Relaxed structures: In0.5Ga0.5As0.9375Sb0.0625/Al0.625Ga0.375As0.375Sb0.625 on InP(001)

Each layer is strained to the substrate's lattice, and an alloy is one quasirandom cell.

A superlattice of the two layers (Al15As31Ga19In14Sb17), relaxed in r2SCAN:
96
Lattice="8.3226 0 0 0 8.3226 0 0 0 35.8072" pbc="T T T"
In 0.027 0.028 0.748
In 0.045 4.12 0.703
Ga 4.109 4.171 0.804
In 4.145 8.31 0.898
As 6.16 4.155 2.145
As 6.292 0.012 2.336
As 2.156 4.235 2.282
As 2.04 8.228 2.419
In 2.089 2.11 3.823
In 6.223 2.143 3.809
Ga 2.093 6.192 3.788
In 6.233 6.185 3.795
As 0.109 6.125 5.229
As 4.055 6.232 5.285
As 4.159 2.076 5.389
As 8.315 2.188 5.358
Ga 0.042 4.197 6.732
Ga 4.128 4.17 6.678
In 0.034 8.279 6.739
Ga 4.123 8.302 6.688
As 6.22 4.242 7.997
As 2.113 4.148 8.11
As 6.109 8.231 8.105
As 2.213 0.015 8.218
Ga 2.207 6.204 9.478
Ga 6.102 6.197 9.453
Ga 2.134 2.124 9.564
In 6.212 2.114 9.554
Sb 8.309 6.241 10.831
As 0.117 2.087 10.955
As 4.161 6.125 10.956
As 4.064 2.196 11.074
Ga 4.133 4.197 12.502
In 4.131 8.287 12.454
In 0.058 0.04 12.557
In 0.027 4.127 12.569
As 6.224 0.016 13.992
As 6.123 4.153 13.951
As 2.2 4.272 14.033
As 2.128 8.215 14.121
In 2.13 2.106 15.505
In 6.192 2.085 15.547
Ga 2.129 6.22 15.543
In 6.213 6.245 15.528
As 0.02 2.087 17.033
As 0.11 6.239 16.955
As 4.139 2.069 17.141
As 4.067 6.251 17.068
Ga 0.035 4.184 18.328
Al 0.103 8.309 18.343
Ga 4.136 4.162 18.427
Ga 4.067 8.321 18.48
As 2.029 0.022 19.878
Sb 6.285 4.16 19.907
Sb 6.284 8.312 19.896
Sb 2.045 4.152 19.964
Al 2.048 6.387 21.347
Al 1.974 1.947 21.417
Al 6.372 2.07 21.506
Al 6.264 6.24 21.48
Sb 4.142 2.042 22.913
As 0.043 2.027 22.959
Sb 0.041 6.267 23.031
Sb 4.114 6.286 22.959
Al 0.116 4.016 24.416
Ga 4.047 4.146 24.438
Al 0.005 0.119 24.526
Al 4.159 0.024 24.574
As 2.08 0.043 25.898
As 6.243 0.058 25.895
As 2.081 4.113 25.896
Sb 6.23 4.129 25.896
Al 2.071 6.242 27.192
Ga 2.149 2.075 27.323
Al 6.252 6.377 27.303
Ga 6.14 1.986 27.419
Sb 0.018 2.039 28.842
As 4.113 2.038 28.812
Sb 0.038 6.298 28.841
Sb 4.125 6.272 28.832
Ga 4.156 4.037 30.234
Ga 8.317 4.165 30.31
Ga 4.049 0.113 30.351
Al 0.123 0.01 30.493
Sb 2.093 4.125 31.831
Sb 6.222 4.097 31.839
As 2.122 0.062 31.908
Sb 6.198 0.058 31.88
Al 2.144 6.338 33.262
Al 2.007 2.012 33.419
Al 6.164 6.225 33.35
Al 6.328 2.09 33.546
Sb 0.018 6.257 34.772
As 0.048 2.055 34.893
Sb 4.122 2.136 34.997
Sb 4.126 6.186 34.969
